Relaxed structures: Fm-3m Al(100) on Cmcm SnSe(010)

9 cells of Al(100) on 4 of SnSe(010), with [01-1] along [001]; the film is strained by +0.9% and +0.2% in the plane and −0.5% along its normal. The learned potential PET-MAD placed the film on the substrate, for up to three pairs of terminations. DFT then relaxed up to 6 Å on each side of the interface, with the rest of the substrate held and the rest of the film rigid, and the same atoms of each slab alone.

The interface (Al54Se32Sn32), relaxed in r2SCAN+rVV10:
118
Lattice="8.4568 0 0 0 8.5105 0 0 0 48" pbc="T T F"
Sn 0.921 4.089 7.247
Sn 5.149 4.089 7.247
Sn 0.921 8.344 7.247
Sn 5.149 8.344 7.247
Se 3.192 2.057 7.494
Se 7.42 2.057 7.494
Se 3.192 6.312 7.494
Se 7.42 6.312 7.494
Se 1.073 4.179 9.948
Se 5.301 4.179 9.948
Se 1.073 8.434 9.948
Se 5.301 8.434 9.948
Sn 3.019 1.94 10.196
Sn 7.248 1.94 10.196
Sn 3.019 6.195 10.196
Sn 7.248 6.195 10.196
Sn 1.057 2.128 13.184
Sn 5.285 2.128 13.184
Sn 1.057 6.383 13.184
Sn 5.285 6.383 13.184
Se 3.171 0 13.431
Se 7.4 0 13.431
Se 3.171 4.255 13.431
Se 7.4 4.255 13.431
Se 1.057 2.128 15.89
Se 5.285 2.128 15.89
Se 1.057 6.383 15.89
Se 5.285 6.383 15.89
Sn 3.171 0 16.136
Sn 7.4 0 16.136
Sn 3.171 4.255 16.136
Sn 7.4 4.255 16.136
Sn 1.057 0 19.053
Sn 5.285 0 19.053
Sn 1.057 4.255 19.053
Sn 5.285 4.255 19.053
Se 3.171 2.128 19.299
Se 7.4 2.128 19.299
Se 3.171 6.383 19.299
Se 7.4 6.383 19.299
Se 1.057 0 21.759
Se 5.285 0 21.759
Se 1.057 4.255 21.759
Se 5.285 4.255 21.759
Sn 3.171 2.128 22.005
Sn 7.4 2.128 22.005
Sn 3.171 6.383 22.005
Sn 7.4 6.383 22.005
Sn 5.401 2.432 24.941
Sn 5.525 6.579 24.912
Sn 1.191 6.716 24.933
Sn 1.335 2.289 24.982
Se 3.195 0.14 25.238
Se 7.508 0.054 25.193
Se 3.282 4.302 25.191
Se 7.413 4.393 25.164
Se 5.404 2.214 27.725
Se 1.15 6.445 27.696
Se 5.343 6.5 27.66
Se 1.093 2.268 27.797
Sn 7.561 4.421 27.896
Sn 3.283 4.49 27.949
Sn 3.34 0.144 28.042
Sn 7.486 0.22 27.956
Al 1.726 1.775 30.713
Al 4.548 1.765 30.771
Al 1.726 4.61 30.848
Al 4.54 4.605 30.837
Al 7.367 4.608 30.828
Al 1.734 7.445 30.768
Al 4.553 7.446 30.801
Al 7.371 7.46 30.816
Al 7.364 1.776 30.864
Al 0.335 0.353 32.731
Al 3.136 0.357 32.727
Al 5.954 0.351 32.739
Al 0.33 3.182 32.741
Al 3.137 3.174 32.731
Al 5.952 3.186 32.741
Al 0.325 6.031 32.739
Al 3.139 6.03 32.737
Al 5.958 6.029 32.74
Al 1.732 1.766 34.662
Al 4.549 1.768 34.661
Al 7.373 1.762 34.657
Al 1.738 4.605 34.657
Al 4.541 4.605 34.657
Al 7.373 4.602 34.667
Al 1.733 7.445 34.661
Al 4.548 7.444 34.66
Al 7.373 7.454 34.657
Al 0.323 0.351 36.706
Al 3.142 0.351 36.706
Al 5.961 0.351 36.706
Al 0.323 3.188 36.706
Al 3.142 3.188 36.706
Al 5.961 3.188 36.706
Al 0.323 6.024 36.706
Al 3.142 6.024 36.706
Al 5.961 6.024 36.706
Al 1.73 1.768 38.711
Al 4.549 1.768 38.711
Al 7.368 1.768 38.711
Al 1.73 4.605 38.711
Al 4.549 4.605 38.711
Al 7.368 4.605 38.711
Al 1.73 7.442 38.711
Al 4.549 7.442 38.711
Al 7.368 7.442 38.711
Al 0.32 0.348 40.732
Al 3.139 0.348 40.732
Al 5.958 0.348 40.732
Al 0.32 3.184 40.732
Al 3.139 3.184 40.732
Al 5.958 3.184 40.732
Al 0.32 6.021 40.732
Al 3.139 6.021 40.732
Al 5.958 6.021 40.732

The strained slab of Fm-3m Al(100) alone (Al54), relaxed in r2SCAN+rVV10:
54
Lattice="8.4568 0 0 0 8.5105 0 0 0 24" pbc="T T F"
Al 1.736 1.768 7.12
Al 4.555 1.768 7.12
Al 7.374 1.768 7.12
Al 1.736 4.605 7.12
Al 4.555 4.605 7.12
Al 7.374 4.605 7.12
Al 1.736 7.442 7.12
Al 4.555 7.442 7.12
Al 7.374 7.442 7.12
Al 0.327 0.35 9.062
Al 3.146 0.35 9.062
Al 5.965 0.35 9.062
Al 0.327 3.187 9.062
Al 3.146 3.187 9.062
Al 5.965 3.187 9.062
Al 0.327 6.024 9.062
Al 3.146 6.024 9.062
Al 5.965 6.024 9.062
Al 1.736 1.768 10.97
Al 4.555 1.768 10.97
Al 7.374 1.768 10.97
Al 1.736 4.605 10.97
Al 4.555 4.605 10.97
Al 7.374 4.605 10.97
Al 1.736 7.442 10.97
Al 4.555 7.442 10.97
Al 7.374 7.442 10.97
Al 0.327 0.35 13.006
Al 3.146 0.35 13.006
Al 5.965 0.35 13.006
Al 0.327 3.187 13.006
Al 3.146 3.187 13.006
Al 5.965 3.187 13.006
Al 0.327 6.024 13.006
Al 3.146 6.024 13.006
Al 5.965 6.024 13.006
Al 1.734 1.768 15.012
Al 4.553 1.768 15.012
Al 7.372 1.768 15.012
Al 1.734 4.604 15.012
Al 4.553 4.604 15.012
Al 7.372 4.604 15.012
Al 1.734 7.441 15.012
Al 4.553 7.441 15.012
Al 7.372 7.441 15.012
Al 0.325 0.347 17.033
Al 3.144 0.347 17.033
Al 5.963 0.347 17.033
Al 0.325 3.184 17.033
Al 3.144 3.184 17.033
Al 5.963 3.184 17.033
Al 0.325 6.021 17.033
Al 3.144 6.021 17.033
Al 5.963 6.021 17.033
